Relaxed structures from a DFT study of SiF4 adsorbed on fluorinated rutile TiO2(110), with 5.2 terminal F and 5.2 bridging F per nm²

They can include metastable forms and reference structures, such as a clean host or a free molecule. Learned potentials proposed many of the starting structures, and made any amorphous part.

A slab (F16H12O72SiTi36), relaxed in r2SCAN+rVV10 with the first 54 atoms held:
137
Lattice="10.9719 0 0 3.3121 10.4601 0 0 0 28" pbc="T T F"
H 0.694 0.504 5
H 3.074 2.247 5
H 5.455 3.991 5
H 7.835 5.734 5
H 10.216 7.477 5
H 12.597 9.221 5
H 6.2 1.511 5.433
O 2.484 1.582 5.391
O 4.865 3.325 5.391
H 8.581 3.255 5.433
H 10.962 4.998 5.433
O 7.245 5.068 5.391
H 2.371 6.741 5.433
O 9.626 6.812 5.391
H 4.751 8.485 5.433
O 12.007 8.555 5.391
H 7.132 10.228 5.433
O 3.415 10.299 5.391
O 6.676 0.872 6.001
O 9.057 2.615 6.001
O 11.438 4.358 6.001
O 2.846 6.102 6.001
O 5.227 7.845 6.001
O 7.608 9.588 6.001
Ti 0 0 7.27
Ti 5.486 0 7.27
O 9.032 0.152 7.27
O 4.321 1.591 7.27
Ti 2.381 1.743 7.27
Ti 7.867 1.743 7.27
O 11.413 1.895 7.27
O 6.701 3.335 7.27
Ti 4.761 3.487 7.27
Ti 10.247 3.487 7.27
O 2.821 3.639 7.27
O 9.082 5.078 7.27
Ti 1.656 5.23 7.27
Ti 7.142 5.23 7.27
O 5.202 5.382 7.27
O 11.463 6.821 7.27
Ti 4.037 6.973 7.27
Ti 9.523 6.973 7.27
O 7.583 7.125 7.27
O 2.871 8.565 7.27
Ti 6.417 8.717 7.27
Ti 11.903 8.717 7.27
O 9.963 8.869 7.27
O 5.252 10.308 7.27
O 6.676 0.872 8.538
O 9.057 2.615 8.538
O 11.438 4.358 8.538
O 2.846 6.102 8.538
O 5.227 7.845 8.538
O 7.608 9.588 8.538
O 2.404 1.736 9.28
O 4.785 3.48 9.279
O 7.166 5.223 9.28
O 9.544 6.965 9.281
O 11.927 8.71 9.279
O 3.335 10.452 9.28
O 8.618 0.724 10.533
Ti 6.679 0.853 10.498
O 4.76 0.999 10.541
O 10.999 2.467 10.532
Ti 9.057 2.599 10.502
O 7.14 2.743 10.541
O 2.408 4.211 10.532
Ti 11.441 4.339 10.499
O 9.521 4.486 10.541
O 4.788 5.954 10.532
Ti 2.847 6.086 10.498
O 11.901 6.229 10.541
O 7.169 7.697 10.532
Ti 5.23 7.826 10.499
O 3.31 7.973 10.541
O 9.55 9.441 10.532
Ti 7.609 9.572 10.498
O 5.691 9.716 10.541
Ti 1.159 0.828 10.573
Ti 3.538 2.57 10.575
Ti 5.917 4.312 10.571
Ti 8.305 6.061 10.563
Ti 10.682 7.802 10.581
Ti 13.062 9.545 10.568
O 2.395 1.737 11.821
O 4.776 3.481 11.82
O 7.157 5.223 11.822
O 9.536 6.967 11.821
O 11.916 8.709 11.82
O 3.326 10.455 11.82
O 6.688 0.865 12.521
O 9.067 2.611 12.522
O 11.45 4.351 12.521
O 2.857 6.095 12.52
O 5.239 7.838 12.52
O 7.62 9.583 12.521
Ti 5.451 0.056 13.713
Ti 7.827 1.803 13.716
Ti 10.21 3.548 13.716
Ti 12.593 5.286 13.713
Ti 3.998 7.034 13.712
Ti 6.379 8.778 13.712
O 9.024 0.17 13.797
O 4.356 1.56 13.781
O 11.409 1.916 13.797
O 6.734 3.302 13.783
O 2.815 3.659 13.799
O 9.115 5.045 13.784
O 5.194 5.402 13.792
O 11.493 6.786 13.781
O 7.577 7.147 13.793
O 2.904 8.532 13.775
O 9.957 8.888 13.799
O 5.285 10.275 13.775
Ti 10.941 0.051 13.899
Ti 2.353 1.791 13.904
Ti 4.734 3.531 13.91
Ti 7.107 5.287 13.874
Ti 9.497 7.018 13.911
Ti 11.875 8.764 13.904
F 6.687 0.861 15.018
F 9.082 2.591 15.013
F 11.454 4.351 15.018
F 2.858 6.098 15.019
F 5.238 7.84 15.018
F 7.617 9.583 15.019
F 7.166 5.209 15.641
F 2.418 1.703 15.655
F 4.787 3.466 15.661
F 9.547 6.951 15.662
F 11.942 8.677 15.655
F 3.348 10.423 15.651
F 7.312 2.843 17.168
F 9.376 4.354 17.169
Si 8.152 3.86 18.007
F 7.272 5.062 18.457
F 8.689 3.125 19.274

A slab (F16H12O72SiTi36), relaxed in r2SCAN+rVV10 with the first 54 atoms held:
137
Lattice="10.9719 0 0 3.3121 10.4601 0 0 0 28" pbc="T T F"
H 0.694 0.504 5
H 3.074 2.247 5
H 5.455 3.991 5
H 7.835 5.734 5
H 10.216 7.477 5
H 12.597 9.221 5
H 6.2 1.511 5.433
O 2.484 1.582 5.391
O 4.865 3.325 5.391
H 8.581 3.255 5.433
H 10.962 4.998 5.433
O 7.245 5.068 5.391
H 2.371 6.741 5.433
O 9.626 6.812 5.391
H 4.751 8.485 5.433
O 12.007 8.555 5.391
H 7.132 10.228 5.433
O 3.415 10.299 5.391
O 6.676 0.872 6.001
O 9.057 2.615 6.001
O 11.438 4.358 6.001
O 2.846 6.102 6.001
O 5.227 7.845 6.001
O 7.608 9.588 6.001
Ti 0 0 7.27
Ti 5.486 0 7.27
O 9.032 0.152 7.27
O 4.321 1.591 7.27
Ti 2.381 1.743 7.27
Ti 7.867 1.743 7.27
O 11.413 1.895 7.27
O 6.701 3.335 7.27
Ti 4.761 3.487 7.27
Ti 10.247 3.487 7.27
O 2.821 3.639 7.27
O 9.082 5.078 7.27
Ti 1.656 5.23 7.27
Ti 7.142 5.23 7.27
O 5.202 5.382 7.27
O 11.463 6.821 7.27
Ti 4.037 6.973 7.27
Ti 9.523 6.973 7.27
O 7.583 7.125 7.27
O 2.871 8.565 7.27
Ti 6.417 8.717 7.27
Ti 11.903 8.717 7.27
O 9.963 8.869 7.27
O 5.252 10.308 7.27
O 6.676 0.872 8.538
O 9.057 2.615 8.538
O 11.438 4.358 8.538
O 2.846 6.102 8.538
O 5.227 7.845 8.538
O 7.608 9.588 8.538
O 2.405 1.736 9.28
O 4.785 3.479 9.28
O 7.166 5.223 9.28
O 9.547 6.967 9.28
O 11.928 8.71 9.28
O 3.334 10.452 9.281
O 8.619 0.724 10.531
Ti 6.677 0.852 10.499
O 4.76 0.999 10.542
O 11 2.467 10.532
Ti 9.056 2.598 10.5
O 7.14 2.742 10.541
O 2.408 4.21 10.532
Ti 11.438 4.339 10.499
O 9.522 4.486 10.541
O 4.789 5.954 10.532
Ti 2.845 6.084 10.501
O 11.902 6.229 10.542
O 7.17 7.697 10.532
Ti 5.227 7.826 10.499
O 3.311 7.972 10.542
O 9.551 9.44 10.532
Ti 7.606 9.571 10.499
O 5.691 9.715 10.541
Ti 1.157 0.826 10.582
Ti 3.537 2.568 10.569
Ti 5.918 4.312 10.574
Ti 8.297 6.054 10.575
Ti 10.676 7.796 10.572
Ti 13.064 9.545 10.563
O 2.397 1.732 11.821
O 4.778 3.478 11.82
O 7.159 5.22 11.822
O 9.54 6.963 11.821
O 11.921 8.708 11.823
O 3.33 10.449 11.822
O 6.693 0.859 12.52
O 9.073 2.604 12.52
O 11.454 4.346 12.521
O 2.862 6.09 12.522
O 5.244 7.833 12.521
O 7.622 9.576 12.52
Ti 7.934 1.66 13.712
Ti 10.314 3.405 13.712
Ti 1.723 5.144 13.716
Ti 4.106 6.891 13.714
Ti 6.484 8.634 13.714
Ti 8.865 10.377 13.711
O 9.033 0.169 13.764
O 4.358 1.553 13.803
O 11.411 1.909 13.772
O 6.738 3.296 13.804
O 2.818 3.651 13.77
O 9.12 5.041 13.807
O 5.204 5.397 13.77
O 11.502 6.784 13.81
O 7.582 7.14 13.773
O 2.907 8.525 13.81
O 9.959 8.882 13.764
O 5.287 10.269 13.808
Ti 2.439 1.674 13.904
Ti 4.821 3.416 13.899
Ti 7.201 5.161 13.905
Ti 9.58 6.906 13.91
Ti 11.963 8.646 13.874
Ti 3.37 10.392 13.909
F 6.698 0.852 15.017
F 9.077 2.596 15.018
F 11.459 4.335 15.018
F 2.881 6.065 15.014
F 5.252 7.825 15.018
F 7.629 9.571 15.019
F 11.872 8.774 15.637
F 10.949 0.043 15.658
F 2.369 1.774 15.655
F 4.744 3.522 15.65
F 7.129 5.26 15.655
F 9.501 7.016 15.658
F 12.036 6.383 17.125
F 3.128 7.893 17.132
Si 12.886 7.382 17.976
F 12.012 8.576 18.459
F 2.466 6.621 19.221

A slab (F16H12O72SiTi36), relaxed in r2SCAN+rVV10 with the first 54 atoms held:
137
Lattice="10.9719 0 0 3.3121 10.4601 0 0 0 28" pbc="T T F"
H 0.694 0.504 5
H 3.074 2.247 5
H 5.455 3.991 5
H 7.835 5.734 5
H 10.216 7.477 5
H 12.597 9.221 5
H 6.2 1.511 5.433
O 2.484 1.582 5.391
O 4.865 3.325 5.391
H 8.581 3.255 5.433
H 10.962 4.998 5.433
O 7.245 5.068 5.391
H 2.371 6.741 5.433
O 9.626 6.812 5.391
H 4.751 8.485 5.433
O 12.007 8.555 5.391
H 7.132 10.228 5.433
O 3.415 10.299 5.391
O 6.676 0.872 6.001
O 9.057 2.615 6.001
O 11.438 4.358 6.001
O 2.846 6.102 6.001
O 5.227 7.845 6.001
O 7.608 9.588 6.001
Ti 0 0 7.27
Ti 5.486 0 7.27
O 9.032 0.152 7.27
O 4.321 1.591 7.27
Ti 2.381 1.743 7.27
Ti 7.867 1.743 7.27
O 11.413 1.895 7.27
O 6.701 3.335 7.27
Ti 4.761 3.487 7.27
Ti 10.247 3.487 7.27
O 2.821 3.639 7.27
O 9.082 5.078 7.27
Ti 1.656 5.23 7.27
Ti 7.142 5.23 7.27
O 5.202 5.382 7.27
O 11.463 6.821 7.27
Ti 4.037 6.973 7.27
Ti 9.523 6.973 7.27
O 7.583 7.125 7.27
O 2.871 8.565 7.27
Ti 6.417 8.717 7.27
Ti 11.903 8.717 7.27
O 9.963 8.869 7.27
O 5.252 10.308 7.27
O 6.676 0.872 8.538
O 9.057 2.615 8.538
O 11.438 4.358 8.538
O 2.846 6.102 8.538
O 5.227 7.845 8.538
O 7.608 9.588 8.538
O 2.405 1.733 9.28
O 4.787 3.477 9.28
O 7.168 5.22 9.28
O 9.548 6.964 9.28
O 11.927 8.706 9.281
O 3.338 10.45 9.28
O 8.619 0.722 10.527
Ti 6.678 0.853 10.499
O 4.76 0.998 10.545
O 11 2.466 10.528
Ti 9.061 2.593 10.499
O 7.141 2.741 10.545
O 2.409 4.209 10.528
Ti 11.44 4.339 10.499
O 9.522 4.485 10.545
O 4.79 5.953 10.527
Ti 2.851 6.08 10.499
O 11.903 6.228 10.545
O 7.17 7.696 10.528
Ti 5.229 7.827 10.499
O 3.311 7.971 10.545
O 9.551 9.439 10.528
Ti 7.612 9.566 10.501
O 5.692 9.714 10.545
Ti 1.159 0.826 10.569
Ti 3.54 2.569 10.572
Ti 5.919 4.312 10.576
Ti 8.298 6.053 10.57
Ti 10.686 7.802 10.564
Ti 13.063 9.544 10.581
O 2.393 1.739 11.82
O 4.773 3.484 11.821
O 7.154 5.227 11.821
O 9.536 6.97 11.822
O 11.914 8.714 11.821
O 3.323 10.456 11.82
O 6.697 0.853 12.52
O 9.077 2.594 12.52
O 11.458 4.34 12.52
O 2.868 6.082 12.52
O 5.247 7.826 12.52
O 7.628 9.569 12.522
Ti 5.452 0.057 13.714
Ti 7.832 1.797 13.713
Ti 10.213 3.542 13.711
Ti 12.593 5.285 13.711
Ti 4.003 7.027 13.713
Ti 6.38 8.772 13.715
O 9.028 0.164 13.814
O 4.359 1.555 13.763
O 11.41 1.909 13.809
O 6.738 3.296 13.766
O 2.819 3.652 13.809
O 9.117 5.036 13.757
O 5.202 5.396 13.813
O 11.503 6.783 13.758
O 7.583 7.14 13.816
O 2.908 8.525 13.766
O 9.959 8.881 13.816
O 5.286 10.268 13.763
Ti 10.947 0.042 13.905
Ti 2.355 1.787 13.899
Ti 4.736 3.53 13.905
Ti 7.118 5.271 13.91
Ti 9.497 7.017 13.874
Ti 11.879 8.758 13.91
F 6.687 0.871 15.017
F 9.069 2.61 15.018
F 11.447 4.354 15.017
F 2.856 6.096 15.018
F 5.233 7.841 15.017
F 7.604 9.602 15.014
F 2.438 1.676 15.649
F 9.597 6.884 15.636
F 4.814 3.425 15.655
F 7.206 5.154 15.657
F 11.967 8.641 15.657
F 3.366 10.4 15.655
F 7.364 7.765 17.117
F 9.427 9.274 17.123
Si 8.572 8.276 17.968
F 9.443 7.082 18.457
F 8.012 9.037 19.211
